Relaxed surfaces of Pb2WO5 (C2/m)

Miller indices refer to the conventional cell with roughly a = 14.2 Å, b = 5.8 Å, c = 7.4 Å, beta = 114.0°. A slab's termination, or an adsorbate's site, needn't be the most stable one. Unless it was free, the lattice is the bulk crystal's, which may come from another functional.

A (110) slab (20 O, 8 Pb and 4 W atoms), relaxed in r2SCAN with the first 16 atoms held:
32
Lattice="7.3816 0 0 -2.8264 7.1763 0 0 0 25.2841" pbc="T T F"
O -0.369 5.87 9.202
O -0.386 2.495 9.253
Pb 4.63 6.423 9.448
W 1.096 6.823 9.626
O 4.555 4.204 10.076
O 3.446 1.213 10.323
O 2.114 5.96 10.795
Pb 2.75 3.486 11.334
Pb -1.021 3.751 11.452
O -0.386 1.276 11.991
O -1.717 6.024 12.464
O 4.555 3.032 12.71
W 0.633 0.414 13.161
Pb 4.48 0.813 13.338
O 2.114 4.742 13.534
O 2.098 1.366 13.584
O -0.116 3.548 6.625
Pb -0.692 5.954 6.662
O 1.306 1.051 7.407
O 4.832 5.313 7.468
W 0.756 2.67 7.909
Pb 4.51 3.19 8.054
O 2.044 7.113 8.181
O 2.156 3.643 8.443
O -0.428 3.594 14.344
O 7.066 0.124 14.606
Pb 4.6 4.047 14.733
W 0.972 4.566 14.877
O 4.278 1.923 15.319
O 0.422 6.186 15.379
Pb 2.421 1.282 16.125
O 1.844 3.689 16.161

A (110) slab with H2O added as an adsorbate (2 H, 21 O, 8 Pb and 4 W atoms), relaxed in r2SCAN with the first 10 atoms held:
35
Lattice="7.3816 0 0 -2.8264 7.1763 0 0 0 25.2841" pbc="T T F"
O -0.116 3.548 6.624
Pb -0.692 5.954 6.66
O 1.306 1.051 7.406
O 4.832 5.313 7.467
W 0.756 2.67 7.908
Pb 4.51 3.19 8.052
O 2.044 7.113 8.18
O 2.156 3.643 8.441
O -0.369 5.87 9.201
O -0.386 2.495 9.252
Pb 4.549 6.414 9.424
W 1.115 6.826 9.644
O 4.552 4.177 10.087
O 3.491 1.204 10.383
O 2.158 5.929 10.769
Pb 2.793 3.449 11.351
Pb -1 3.763 11.481
O -0.305 1.342 12.058
O -1.762 6.014 12.5
O 4.608 3.018 12.737
W 0.563 0.368 13.256
Pb 4.517 0.777 13.432
O 2.25 4.623 13.646
O 2.004 1.231 13.939
O -0.363 3.591 14.4
O 6.795 0.033 14.553
Pb 4.646 4.048 14.746
W 1.074 4.484 14.972
O 4.357 1.92 15.369
O 0.596 6.122 15.487
O 1.892 3.6 16.281
Pb 2.568 1.178 16.362
H 5.165 1.039 16.8
H 2.195 6.846 17.487
O 4.87 0.61 17.632

A (110) slab with H2O added as an adsorbate (2 H, 21 O, 8 Pb and 4 W atoms), relaxed in r2SCAN with the first 10 atoms held:
35
Lattice="7.3816 0 0 -2.8264 7.1763 0 0 0 25.2841" pbc="T T F"
O -0.116 3.548 6.624
Pb -0.692 5.954 6.66
O 1.306 1.051 7.406
O 4.832 5.313 7.467
W 0.756 2.67 7.908
Pb 4.51 3.19 8.052
O 2.044 7.113 8.18
O 2.156 3.643 8.441
O -0.369 5.87 9.201
O -0.386 2.495 9.252
Pb 4.551 6.407 9.425
W 1.112 6.831 9.642
O 4.55 4.168 10.096
O 3.479 1.211 10.373
O 2.154 5.946 10.777
Pb 2.767 3.468 11.342
Pb -1.008 3.764 11.488
O -0.367 1.316 12.048
O -1.714 6.041 12.432
O 4.579 3.052 12.732
W 0.575 0.37 13.216
Pb 4.527 0.801 13.404
O 2.199 4.691 13.616
O 2.003 1.282 13.87
O -0.385 3.582 14.412
O 4.031 7.159 14.533
Pb 4.629 4.038 14.766
W 1.042 4.517 14.95
O 4.357 1.902 15.364
O 0.529 6.147 15.463
O 1.909 3.663 16.249
Pb 2.522 1.2 16.307
H 5.086 1.036 16.832
H 2.098 6.863 17.552
O 4.763 0.629 17.666

A (110) slab (20 O, 8 Pb and 4 W atoms), relaxed in r2SCAN with the first 10 atoms held:
32
Lattice="7.3816 0 0 -2.8264 7.1763 0 0 0 25.2841" pbc="T T F"
O -0.116 3.548 6.624
Pb -0.692 5.954 6.66
O 1.306 1.051 7.406
O 4.832 5.313 7.467
W 0.756 2.67 7.908
Pb 4.51 3.19 8.052
O 2.044 7.113 8.18
O 2.156 3.643 8.441
O -0.369 5.87 9.201
O -0.386 2.495 9.252
Pb 4.548 6.41 9.421
W 1.11 6.834 9.642
O 4.548 4.17 10.097
O 3.473 1.218 10.361
O 2.153 5.953 10.781
Pb 2.777 3.462 11.343
Pb -1.005 3.767 11.487
O -0.332 1.329 12.018
O -1.677 6.066 12.418
O 4.584 3.048 12.737
W 0.563 0.371 13.205
Pb 4.532 0.785 13.451
O 2.192 4.676 13.625
O 1.948 1.29 13.952
O -0.404 3.592 14.375
O 3.956 7.127 14.458
Pb 4.618 4.036 14.771
W 1.019 4.512 14.944
O 4.325 1.915 15.381
O 0.507 6.142 15.448
O 1.847 3.62 16.248
Pb 2.495 1.249 16.26
